Relaxed structures from a DFT study of C on Si's site near the interface of SiO2 on the polar faces of 4H-SiC

They can include metastable forms and reference structures, such as a clean host or a free molecule. Learned potentials proposed many of the starting structures, and made any amorphous part.

A periodic cell (C92H8O63Si119, charge +2), relaxed in r2SCAN:
282
Lattice="11.0972 0 0 -0.4268 11.089 0 -0.8096 0.6209 25.9901" pbc="T T T"
C 4.053 4.635 0.506
C 4.924 1.624 0.647
C 3.168 7.623 0.623
C 7.948 1.05 0.73
C 0.977 5.303 0.748
C 6.158 6.861 0.699
C 8.272 9.031 0.698
C 10.843 0.114 0.756
C 1.875 2.386 0.751
C 10 3.057 0.788
C 6.997 3.911 0.828
C 9.191 6.066 0.802
C 0.182 8.291 0.793
C 5.29 9.78 0.826
C 2.31 10.562 0.75
Si 3.617 2.897 1.225
Si 2.79 5.87 1.208
Si 5.691 5.164 1.337
Si 7.847 7.333 1.346
Si 1.895 8.823 1.333
Si 7.017 10.318 1.267
Si 1.45 0.664 1.369
Si 6.572 2.183 1.353
Si 0.594 3.582 1.384
Si 8.719 4.324 1.393
Si -0.221 6.601 1.442
Si 4.86 8.039 1.373
Si 9.975 9.506 1.368
Si 4.023 11.032 1.36
Si 9.622 1.368 1.491
C 6.573 2.176 3.238
C 3.614 2.884 3.156
C 2.935 5.894 3.212
C 7.89 7.319 3.226
C 1.902 8.806 3.223
C 7.01 10.295 3.19
C 4.036 10.999 3.241
C 1.464 0.669 3.252
C 9.593 1.392 3.327
C 0.633 3.634 3.26
C 8.706 4.373 3.264
C 5.581 5.248 3.263
C -0.184 6.568 3.286
C 4.831 7.871 3.281
C 9.999 9.522 3.252
Si 5.271 3.429 3.848
Si 2.378 4.145 3.83
C 4.452 6.347 3.824
Si 6.568 8.53 3.84
Si 6.155 0.434 3.861
Si 3.181 1.163 3.853
Si 0.211 1.905 3.916
Si 8.283 2.643 3.887
Si 10.436 4.854 3.889
Si 7.391 5.624 3.859
Si 1.547 7.08 3.861
Si 9.595 7.808 3.886
Si 3.603 9.256 3.87
Si 0.615 10.03 3.876
Si 8.713 10.747 3.895
C 4.453 6.341 5.526
C 5.304 3.376 5.739
C 2.343 4.116 5.732
C 7.442 5.601 5.742
C 1.493 7.079 5.746
C 6.594 8.562 5.729
C 6.167 0.414 5.75
C 3.182 1.167 5.754
C 0.198 1.897 5.789
C 8.292 2.633 5.766
C 10.442 4.851 5.766
C 9.587 7.807 5.765
C 3.602 9.3 5.755
C 0.621 10.029 5.77
C 8.722 10.753 5.774
Si 5.718 5.117 6.308
Si 2.779 5.843 6.327
Si 4.882 8.046 6.318
Si 1.481 0.666 6.402
Si 9.578 1.395 6.384
Si 6.582 2.135 6.374
Si 3.611 2.885 6.389
Si 0.639 3.626 6.378
Si 8.727 4.361 6.368
Si -0.212 6.577 6.37
Si 7.869 7.326 6.364
Si 1.907 8.797 6.393
Si 10.012 9.531 6.398
Si 7.015 10.275 6.392
Si 4.035 11.02 6.387
C 8.727 4.362 8.243
C 5.712 5.124 8.206
C 2.773 5.847 8.242
C -0.211 6.585 8.243
C 7.863 7.335 8.235
C 4.881 8.05 8.229
C 1.476 0.672 8.29
C 9.573 1.394 8.257
C 6.576 2.128 8.255
C 3.61 2.884 8.283
C 0.643 3.63 8.256
C 1.905 8.8 8.278
C 10.009 9.538 8.28
C 7.011 10.28 8.281
C 4.031 11.019 8.281
Si 6.986 3.862 8.824
Si 9.165 6.115 8.829
Si 7.872 0.917 8.919
Si 4.882 1.648 8.943
Si 1.909 2.4 8.93
Si 10.038 3.108 8.856
Si 4.034 4.609 8.908
Si 1.063 5.349 8.9
Si 6.162 6.83 8.878
Si 3.192 7.562 8.907
Si 0.199 8.301 8.907
Si 8.297 9.046 8.908
Si 5.307 9.774 8.91
Si 2.332 10.522 8.92
Si -0.664 11.267 8.914
C 10.05 3.096 10.717
C 6.976 3.855 10.676
C 9.161 6.123 10.675
C 7.874 0.925 10.826
C 1.904 2.412 10.831
C 4.035 4.612 10.815
C 1.055 5.347 10.812
C 6.162 6.832 10.775
C 3.192 7.569 10.814
C 0.191 8.298 10.792
C 8.293 9.048 10.798
C 5.305 9.781 10.816
C 2.324 10.526 10.804
C -0.672 11.278 10.802
C 4.876 1.651 10.867
Si 8.718 4.365 11.108
Si 1.466 0.681 11.423
Si 5.763 5.1 11.396
Si -0.261 6.566 11.408
Si 7.874 7.305 11.398
Si 1.892 8.803 11.43
Si 10.007 9.548 11.411
Si 9.579 1.43 11.471
Si 6.599 2.171 11.46
Si 3.596 2.908 11.511
Si 0.6 3.629 11.47
Si 2.761 5.849 11.464
Si 4.896 8.063 11.472
Si 7.012 10.283 11.45
Si 4.017 11 11.489
C 8.741 4.33 12.831
C 1.476 0.678 13.273
C 5.816 5.079 13.27
C -0.286 6.532 13.305
C 7.9 7.267 13.288
C 1.877 8.795 13.299
C 10.016 9.558 13.275
C 7.018 10.278 13.333
C 9.583 1.451 13.44
C 6.618 2.177 13.387
C 0.565 3.627 13.414
C 2.784 5.859 13.365
C 4.919 8.053 13.407
C 4.019 10.978 13.404
C 3.582 2.922 13.466
Si 7.632 5.439 13.815
Si 8.349 2.881 13.902
Si 10.19 4.795 13.869
Si 4.552 6.3 13.94
Si 1.417 7.075 13.915
Si 9.592 7.817 13.867
Si 0.615 10.048 13.906
Si 6.164 0.429 13.983
Si 3.161 1.149 13.979
Si 0.224 1.876 14.014
Si 5.345 3.415 13.98
Si 6.658 8.528 13.981
Si 8.724 10.777 13.951
Si 2.242 4.2 14.064
Si 3.552 9.216 14.052
C 8.71 4.413 15.159
H 1.254 7.148 15.36
O 9.533 7.948 15.492
O 0.669 10.219 15.545
O 6.052 0.438 15.592
O 2.958 1.028 15.604
O 5.516 3.629 15.603
O 4.798 6.162 15.561
O 6.987 8.563 15.606
O 8.73 10.519 15.576
O 0.434 1.666 15.665
O 1.979 4.486 15.67
O 3.322 8.934 15.658
Si 1.533 0.55 16.246
H 8.688 4.457 16.245
Si 8.482 9.009 16.157
Si 5.184 4.914 16.543
H 10.41 1.776 17.143
Si 2.389 5.131 17.118
O 2.437 6.747 17.098
Si 3.076 8.242 17.131
Si 6.221 0.743 17.163
O 7.448 1.781 17.316
O 3.87 4.56 17.41
O 6.272 5.284 17.666
O 8.754 8.96 17.719
O 4.881 1.445 17.759
O 4.543 8.173 17.789
O 1.225 11.511 17.84
O 6.084 10.394 17.864
O 10.005 1.515 17.981
O 2.087 9.111 18.069
O 1.492 4.573 18.34
Si 8.596 2.154 18.397
O 8.723 3.777 18.51
Si 5.578 9.06 18.645
O 8.952 6.482 18.701
Si 8.389 7.983 18.955
Si 1.474 10.326 18.954
O 6.777 8.058 19.053
Si 4.555 2.21 19.159
O 2.991 2.596 19.285
Si 5.885 5.037 19.268
O 5.49 3.48 19.414
Si 8.705 5.076 19.485
O 0.053 10.019 19.645
Si 1.879 3.693 19.665
H 4.831 5.93 19.738
O 8.134 1.464 19.789
O 4.847 9.552 19.983
O 7.233 5.227 20.144
O 0.527 2.987 20.212
O 2.498 10.664 20.182
O 4.966 1.16 20.309
O 9.044 8.586 20.29
O 9.805 4.868 20.644
Si 4.052 10.759 20.677
Si 10.084 9.702 20.816
O 2.433 4.646 20.886
Si 8.658 1.172 21.283
Si -0.521 3.601 21.3
O 9.245 10.994 21.312
O 9.512 2.48 21.742
O 1.064 6.71 21.749
O -0.227 9.045 22.076
O 7.349 0.925 22.231
Si 1.648 5.253 22.171
O 4.513 10.654 22.232
O 0.401 4.232 22.505
Si 0.208 7.656 22.742
Si 5.613 11.513 23.067
O 9.985 6.807 23.206
O 2.526 5.514 23.514
O 5.213 1.56 23.84
O 1.148 7.933 24.042
O 8.849 4.479 24.117
O 4.117 3.704 24.242
O 9.75 2.037 24.324
O 5.084 5.988 24.319
O 3.945 8.188 24.27
O 6.694 8.233 24.293
O 2.403 10.127 24.345
O 8.703 10.377 24.332
O 6.141 10.645 24.322
O -0.006 11.238 24.33
O 2.606 1.598 24.369
Si 9.621 5.889 24.467
Si 3.676 5.181 24.599
Si 4.069 2.202 24.743
Si 5.324 7.512 24.814
Si 2.449 8.566 24.754
Si 7.31 9.673 24.827
Si 1.496 11.325 24.891
Si 9.626 11.627 24.873
Si 8.789 3.132 25.043
O 7.424 2.16 25.334
O -0.063 5.711 25.312
O 8.587 6.781 25.368
H 0.982 3.02 25.646
H 6.184 4.558 25.721
H -0.648 8.86 25.688
H 4.438 10.356 25.722

A periodic cell (C92H8O63Si119, charge +2), relaxed in r2SCAN:
282
Lattice="11.0972 0 0 -0.4268 11.089 0 -0.8096 0.6209 25.9901" pbc="T T T"
C 4.062 4.624 0.473
C 4.932 1.621 0.638
C 3.172 7.623 0.595
C 7.955 1.042 0.733
C 1.882 2.379 0.743
C 0.976 5.299 0.723
C 6.169 6.859 0.673
C 8.279 9.026 0.687
C 2.318 10.557 0.741
C 10.849 0.112 0.751
C 10.009 3.054 0.785
C 7.022 3.895 0.8
C 9.194 6.066 0.804
C 0.186 8.288 0.785
C 5.302 9.792 0.802
Si 2.779 5.854 1.098
Si 3.623 2.88 1.208
Si 5.718 5.144 1.235
Si 6.587 2.171 1.343
Si 7.87 7.323 1.327
Si 4.873 8.049 1.279
Si 1.893 8.821 1.316
Si 7.036 10.313 1.258
Si 1.456 0.657 1.361
Si 0.607 3.577 1.369
Si 8.739 4.322 1.382
Si -0.213 6.588 1.421
Si 9.986 9.501 1.358
Si 4.029 11.028 1.35
Si 9.632 1.363 1.483
C 3.619 2.871 3.147
C 1.47 0.665 3.246
C 6.574 2.183 3.232
C 5.557 5.272 3.213
C 2.985 5.901 3.156
C 7.904 7.319 3.218
C 4.826 7.817 3.238
C 1.904 8.805 3.213
C 10.005 9.52 3.245
C 7.008 10.286 3.184
C 4.044 10.981 3.234
C 9.597 1.391 3.322
C 0.646 3.638 3.251
C 8.704 4.375 3.256
C -0.16 6.564 3.276
C 4.456 6.329 3.357
Si 3.186 1.145 3.849
Si 5.266 3.418 3.832
Si 2.397 4.131 3.815
Si 7.405 5.636 3.844
Si 1.566 7.083 3.846
Si 6.589 8.511 3.827
Si 6.162 0.428 3.855
Si 0.22 1.902 3.909
Si 8.291 2.64 3.882
Si 10.449 4.854 3.882
Si 9.618 7.803 3.878
Si 3.598 9.237 3.856
Si 0.618 10.028 3.87
Si 8.722 10.741 3.89
C 6.173 0.417 5.746
C 5.316 3.383 5.736
C 2.354 4.127 5.727
C 7.446 5.597 5.737
C 1.51 7.071 5.743
C 6.592 8.561 5.728
C 3.19 1.169 5.751
C 0.207 1.897 5.784
C 8.301 2.632 5.762
C 10.45 4.85 5.759
C 9.594 7.805 5.76
C 3.617 9.292 5.753
C 0.63 10.026 5.766
C 8.729 10.752 5.77
C 4.475 6.338 6.044
Si 1.485 0.667 6.402
Si 9.585 1.394 6.381
Si 6.595 2.133 6.372
Si 3.615 2.888 6.389
Si 0.641 3.625 6.376
Si 8.74 4.356 6.363
Si 5.772 5.077 6.367
Si 2.732 5.829 6.409
Si -0.212 6.576 6.369
Si 7.875 7.329 6.362
Si 4.905 8.105 6.401
Si 1.912 8.798 6.395
Si 10.017 9.532 6.397
Si 7.023 10.284 6.391
Si 4.042 11.029 6.388
C 8.736 4.363 8.241
C -0.21 6.586 8.244
C 7.864 7.337 8.236
C 1.481 0.673 8.288
C 9.58 1.395 8.253
C 6.584 2.13 8.257
C 3.615 2.89 8.284
C 0.647 3.631 8.254
C 5.727 5.118 8.279
C 2.755 5.844 8.314
C 4.889 8.076 8.302
C 1.91 8.8 8.28
C 10.014 9.539 8.278
C 7.016 10.284 8.281
C 4.036 11.026 8.283
Si 7.016 3.847 8.838
Si 9.166 6.121 8.829
Si 7.88 0.92 8.919
Si 4.882 1.656 8.946
Si 1.909 2.402 8.93
Si 10.044 3.106 8.851
Si 4.027 4.604 8.938
Si 1.037 5.345 8.927
Si 6.173 6.845 8.906
Si 3.184 7.575 8.939
Si 0.198 8.307 8.908
Si 8.301 9.055 8.909
Si 5.314 9.809 8.939
Si 2.332 10.529 8.923
Si -0.662 11.269 8.913
C 10.048 3.104 10.714
C 6.981 3.862 10.701
C 9.16 6.13 10.679
C 7.875 0.93 10.826
C 1.905 2.414 10.831
C 4.032 4.614 10.835
C 1.046 5.349 10.83
C 6.163 6.839 10.798
C 3.188 7.575 10.835
C 0.191 8.303 10.794
C 8.293 9.053 10.8
C 5.306 9.794 10.835
C 2.323 10.53 10.807
C -0.672 11.281 10.801
C 4.875 1.656 10.869
Si 8.742 4.37 11.099
Si 1.467 0.679 11.422
Si 5.763 5.105 11.407
Si -0.258 6.573 11.41
Si 7.881 7.312 11.403
Si 1.89 8.808 11.436
Si 10.011 9.551 11.41
Si 9.583 1.429 11.466
Si 6.596 2.16 11.466
Si 3.594 2.902 11.517
Si 0.603 3.623 11.467
Si 2.757 5.85 11.474
Si 4.896 8.072 11.485
Si 7.019 10.286 11.456
Si 4.013 11.004 11.495
C 8.71 4.334 12.834
C 1.469 0.681 13.274
C 5.801 5.085 13.28
C -0.297 6.536 13.306
C 7.892 7.275 13.293
C 1.868 8.8 13.305
C 10.009 9.562 13.275
C 7.014 10.284 13.338
C 9.577 1.455 13.438
C 6.607 2.177 13.391
C 0.556 3.627 13.412
C 2.773 5.864 13.373
C 4.911 8.06 13.417
C 4.01 10.983 13.409
C 3.573 2.924 13.47
Si 7.614 5.449 13.806
Si 8.341 2.869 13.894
Si 10.198 4.795 13.853
Si 4.543 6.305 13.945
Si 1.412 7.078 13.915
Si 9.588 7.821 13.868
Si 0.609 10.051 13.905
Si 8.722 10.779 13.949
Si 6.157 0.426 13.982
Si 3.154 1.149 13.979
Si 0.219 1.874 14.01
Si 5.336 3.414 13.981
Si 6.654 8.533 13.984
Si 2.237 4.198 14.06
Si 3.546 9.219 14.053
C 8.714 4.407 15.132
H 1.239 7.148 15.36
O 9.529 7.951 15.494
O 0.662 10.221 15.546
O 6.045 0.433 15.591
O 2.952 1.031 15.606
O 5.508 3.628 15.605
O 4.788 6.163 15.567
O 6.983 8.568 15.61
O 8.728 10.524 15.576
O 0.427 1.668 15.664
O 1.974 4.482 15.668
O 3.315 8.937 15.661
Si 1.526 0.551 16.243
H 8.705 4.464 16.22
Si 8.48 9.015 16.156
Si 5.176 4.913 16.543
H 10.404 1.765 17.128
Si 2.382 5.128 17.113
O 2.428 6.745 17.098
Si 3.071 8.239 17.129
Si 6.217 0.741 17.16
O 7.445 1.779 17.309
O 3.863 4.561 17.414
O 6.266 5.279 17.667
O 8.75 8.965 17.719
O 4.881 1.446 17.759
O 4.537 8.168 17.786
O 1.221 11.51 17.839
O 6.079 10.394 17.866
O 10.005 1.518 17.972
O 2.084 9.107 18.071
O 1.481 4.565 18.332
Si 8.594 2.155 18.385
O 8.719 3.779 18.496
Si 5.573 9.056 18.64
O 8.948 6.482 18.694
Si 8.385 7.983 18.95
Si 1.47 10.325 18.949
O 6.773 8.056 19.051
Si 4.551 2.208 19.158
O 2.986 2.587 19.281
Si 5.88 5.035 19.268
O 5.481 3.48 19.422
Si 8.701 5.075 19.474
O 0.049 10.016 19.64
Si 1.872 3.684 19.652
H 4.831 5.931 19.742
O 8.134 1.468 19.78
O 4.84 9.546 19.979
O 7.232 5.223 20.14
O 0.522 2.978 20.207
O 2.492 10.662 20.182
O 4.961 1.156 20.309
O 9.039 8.582 20.288
O 9.803 4.863 20.632
Si 4.047 10.755 20.672
Si 10.079 9.7 20.808
O 2.428 4.642 20.87
Si 8.657 1.171 21.273
Si -0.526 3.597 21.29
O 9.242 10.992 21.305
O 9.508 2.478 21.739
O 1.059 6.708 21.736
O -0.231 9.045 22.071
O 7.348 0.919 22.22
Si 1.64 5.248 22.151
O 4.512 10.645 22.227
O 0.397 4.23 22.494
Si 0.198 7.65 22.727
Si 5.617 11.504 23.055
O 9.979 6.803 23.196
O 2.532 5.509 23.489
O 5.218 1.547 23.835
O 1.149 7.925 24.027
O 8.834 4.476 24.11
O 4.137 3.694 24.22
O 9.764 2.042 24.32
O 5.091 5.987 24.295
O 3.949 8.188 24.253
O 6.702 8.236 24.265
O 2.404 10.132 24.323
O 8.709 10.382 24.322
O 6.146 10.64 24.314
O -0.002 11.238 24.323
O 2.611 1.602 24.364
Si 9.613 5.885 24.458
Si 3.687 5.169 24.559
Si 4.078 2.195 24.733
Si 2.447 8.572 24.72
Si 5.337 7.515 24.778
Si 7.321 9.673 24.816
Si 1.498 11.328 24.882
Si 9.631 11.632 24.869
Si 8.793 3.13 25.038
O 7.433 2.155 25.328
O -0.066 5.666 25.282
O 8.588 6.783 25.355
H 0.988 3.01 25.638
H 6.222 4.527 25.693
H -0.647 8.863 25.679
H 4.455 10.388 25.697

A periodic cell (C92H8O63Si119, charge +1, net moment 1 μB), relaxed in r2SCAN:
282
Lattice="11.0972 0 0 -0.4268 11.089 0 -0.8096 0.6209 25.9901" pbc="T T T"
C 4.055 4.633 0.51
C 3.168 7.621 0.629
C 7.947 1.047 0.74
C 4.925 1.622 0.651
C 6.156 6.859 0.704
C 8.271 9.029 0.702
C 10.843 0.112 0.761
C 1.876 2.383 0.756
C 10.002 3.056 0.794
C 7 3.91 0.833
C 0.981 5.304 0.759
C 9.188 6.067 0.814
C 0.181 8.289 0.799
C 5.291 9.778 0.83
C 2.311 10.558 0.756
Si 3.618 2.893 1.23
Si 2.79 5.864 1.213
Si 5.694 5.161 1.342
Si 7.85 7.325 1.349
Si 1.893 8.818 1.338
Si 7.02 10.314 1.273
Si 1.451 0.661 1.374
Si 6.577 2.181 1.358
Si 0.599 3.581 1.388
Si 8.722 4.324 1.398
Si -0.221 6.592 1.443
Si 4.862 8.035 1.377
Si 9.977 9.501 1.372
Si 4.026 11.028 1.365
Si 9.623 1.366 1.494
C 6.573 2.175 3.243
C 3.614 2.882 3.16
C 2.936 5.892 3.215
C 7.889 7.318 3.23
C 1.901 8.804 3.227
C 7.009 10.294 3.195
C 4.036 10.997 3.244
C 1.464 0.667 3.256
C 9.593 1.391 3.331
C 0.633 3.632 3.264
C 8.706 4.371 3.268
C 5.581 5.247 3.267
C -0.184 6.566 3.291
C 4.831 7.87 3.284
C 9.998 9.52 3.255
Si 2.379 4.142 3.833
C 4.454 6.341 3.825
Si 6.57 8.526 3.843
Si 6.156 0.432 3.863
Si 3.182 1.159 3.856
Si 0.212 1.903 3.918
Si 8.284 2.64 3.89
Si 5.272 3.426 3.851
Si 10.438 4.852 3.892
Si 7.393 5.622 3.863
Si 1.548 7.075 3.863
Si 9.597 7.804 3.888
Si 3.603 9.251 3.872
Si 0.615 10.027 3.878
Si 8.714 10.744 3.898
C 4.454 6.338 5.531
C 5.304 3.374 5.742
C 2.343 4.115 5.734
C 7.442 5.599 5.745
C 1.493 7.077 5.749
C 6.594 8.561 5.733
C 6.166 0.413 5.753
C 3.181 1.166 5.757
C 0.198 1.896 5.792
C 8.292 2.631 5.769
C 10.442 4.849 5.769
C 9.587 7.805 5.768
C 3.602 9.299 5.758
C 0.62 10.027 5.772
C 8.722 10.752 5.777
Si 5.717 5.117 6.31
Si 2.779 5.843 6.329
Si 4.881 8.046 6.319
Si 1.48 0.665 6.403
Si 9.577 1.394 6.385
Si 6.582 2.134 6.376
Si 3.61 2.884 6.39
Si 0.639 3.625 6.38
Si 8.726 4.361 6.37
Si -0.213 6.577 6.371
Si 7.868 7.325 6.366
Si 1.906 8.796 6.394
Si 10.011 9.53 6.399
Si 7.014 10.274 6.393
Si 4.035 11.019 6.388
C 8.727 4.36 8.245
C 5.712 5.122 8.209
C 2.772 5.845 8.245
C -0.212 6.583 8.245
C 7.863 7.334 8.237
C 4.881 8.049 8.231
C 1.476 0.671 8.291
C 9.574 1.392 8.257
C 6.576 2.127 8.256
C 3.61 2.882 8.285
C 0.643 3.629 8.257
C 1.905 8.798 8.28
C 10.009 9.537 8.282
C 7.011 10.279 8.283
C 4.031 11.018 8.283
Si 6.985 3.862 8.825
Si 9.164 6.114 8.83
Si 7.871 0.917 8.918
Si 4.881 1.648 8.942
Si 1.908 2.4 8.929
Si 10.037 3.107 8.855
Si 4.033 4.609 8.908
Si 1.061 5.348 8.899
Si 6.161 6.829 8.879
Si 3.191 7.562 8.907
Si 0.198 8.301 8.906
Si 8.296 9.046 8.908
Si 5.306 9.774 8.909
Si 2.33 10.521 8.92
Si -0.665 11.266 8.914
C 10.049 3.096 10.715
C 6.977 3.853 10.678
C 9.161 6.121 10.676
C 7.874 0.924 10.826
C 1.904 2.41 10.832
C 4.035 4.611 10.816
C 1.054 5.346 10.812
C 6.162 6.831 10.777
C 3.191 7.567 10.815
C 0.191 8.297 10.794
C 8.293 9.047 10.799
C 5.305 9.779 10.817
C 2.324 10.525 10.805
C -0.672 11.276 10.803
C 4.876 1.65 10.867
Si 8.723 4.36 11.107
Si 1.467 0.678 11.42
Si 5.765 5.097 11.393
Si -0.26 6.563 11.405
Si 7.876 7.302 11.395
Si 1.893 8.801 11.427
Si 10.009 9.546 11.408
Si 7.014 10.281 11.447
Si 9.581 1.428 11.465
Si 6.6 2.168 11.456
Si 3.597 2.904 11.506
Si 0.601 3.626 11.464
Si 2.762 5.846 11.46
Si 4.897 8.06 11.468
Si 4.018 10.998 11.485
C 8.736 4.334 12.831
C 1.474 0.677 13.273
C 5.813 5.08 13.271
C -0.287 6.533 13.304
C 7.898 7.269 13.289
C 1.876 8.795 13.299
C 10.014 9.558 13.274
C 7.017 10.279 13.333
C 9.581 1.452 13.439
C 6.616 2.177 13.386
C 0.563 3.627 13.414
C 2.781 5.859 13.364
C 4.917 8.053 13.408
C 4.018 10.978 13.405
C 3.58 2.921 13.466
Si 7.631 5.438 13.81
Si 8.35 2.88 13.896
Si 10.19 4.794 13.863
Si 4.551 6.299 13.935
Si 1.417 7.073 13.909
Si 9.592 7.815 13.861
Si 0.615 10.046 13.9
Si 8.724 10.777 13.945
Si 6.165 0.429 13.977
Si 3.161 1.147 13.973
Si 0.223 1.875 14.007
Si 5.344 3.414 13.973
Si 6.658 8.527 13.976
Si 3.553 9.215 14.045
Si 2.243 4.197 14.056
C 8.712 4.41 15.158
H 1.256 7.146 15.355
O 9.533 7.947 15.49
O 0.669 10.216 15.544
O 6.054 0.437 15.59
O 2.957 1.028 15.602
O 5.511 3.625 15.601
O 4.792 6.161 15.56
O 6.985 8.564 15.606
O 8.729 10.52 15.574
O 0.431 1.663 15.664
O 1.985 4.483 15.668
O 3.324 8.937 15.658
Si 8.482 9.009 16.149
Si 1.532 0.548 16.238
H 8.692 4.452 16.244
Si 5.183 4.912 16.535
H 10.399 1.758 17.122
Si 2.392 5.129 17.112
O 2.438 6.746 17.102
Si 3.076 8.242 17.125
Si 6.218 0.745 17.157
O 7.444 1.783 17.321
O 3.873 4.561 17.413
O 6.273 5.281 17.662
O 8.753 8.96 17.713
O 4.879 1.448 17.756
O 4.541 8.175 17.79
O 1.225 11.508 17.836
O 6.08 10.399 17.867
O 10.005 1.518 17.972
O 2.087 9.107 18.07
O 1.495 4.574 18.338
Si 8.597 2.153 18.395
O 8.722 3.775 18.517
Si 5.577 9.062 18.643
O 8.951 6.481 18.703
Si 8.39 7.985 18.95
Si 1.475 10.326 18.949
O 6.777 8.061 19.052
Si 4.554 2.211 19.155
O 2.991 2.596 19.287
Si 5.883 5.037 19.261
O 5.489 3.48 19.414
Si 8.703 5.076 19.487
O 0.057 10.019 19.648
Si 1.879 3.696 19.663
H 4.829 5.93 19.732
O 8.142 1.459 19.788
O 4.849 9.551 19.985
O 7.229 5.229 20.141
O 0.525 2.991 20.209
O 2.501 10.666 20.177
O 4.968 1.16 20.304
O 9.044 8.589 20.284
O 9.801 4.868 20.648
Si 4.055 10.761 20.677
Si 10.087 9.698 20.818
O 2.434 4.648 20.885
Si 8.661 1.169 21.286
Si -0.52 3.602 21.302
O 9.248 10.991 21.314
O 9.515 2.478 21.74
O 1.062 6.706 21.752
O -0.228 9.037 22.077
O 7.348 0.925 22.227
Si 1.651 5.251 22.176
O 4.514 10.659 22.231
O 0.405 4.227 22.504
Si 0.207 7.649 22.751
Si 5.615 11.515 23.072
O 9.986 6.8 23.213
O 2.531 5.512 23.514
O 5.214 1.564 23.838
O 1.151 7.928 24.045
O 8.854 4.475 24.119
O 4.112 3.701 24.243
O 9.752 2.035 24.327
O 5.083 5.987 24.321
O 3.943 8.184 24.274
O 6.687 8.236 24.294
O 2.397 10.122 24.347
O 8.701 10.378 24.335
O 6.144 10.646 24.322
O -0.006 11.238 24.334
O 2.611 1.591 24.371
Si 9.623 5.886 24.483
Si 3.677 5.179 24.609
Si 4.07 2.2 24.751
Si 5.323 7.51 24.824
Si 2.448 8.563 24.765
Si 7.31 9.671 24.836
Si 1.495 11.321 24.9
Si 9.626 11.627 24.883
Si 8.791 3.131 25.051
O 7.426 2.161 25.336
O -0.057 5.696 25.313
O 8.582 6.777 25.368
H 0.984 3.016 25.651
H 6.186 4.558 25.727
H -0.649 8.858 25.694
H 4.439 10.355 25.727
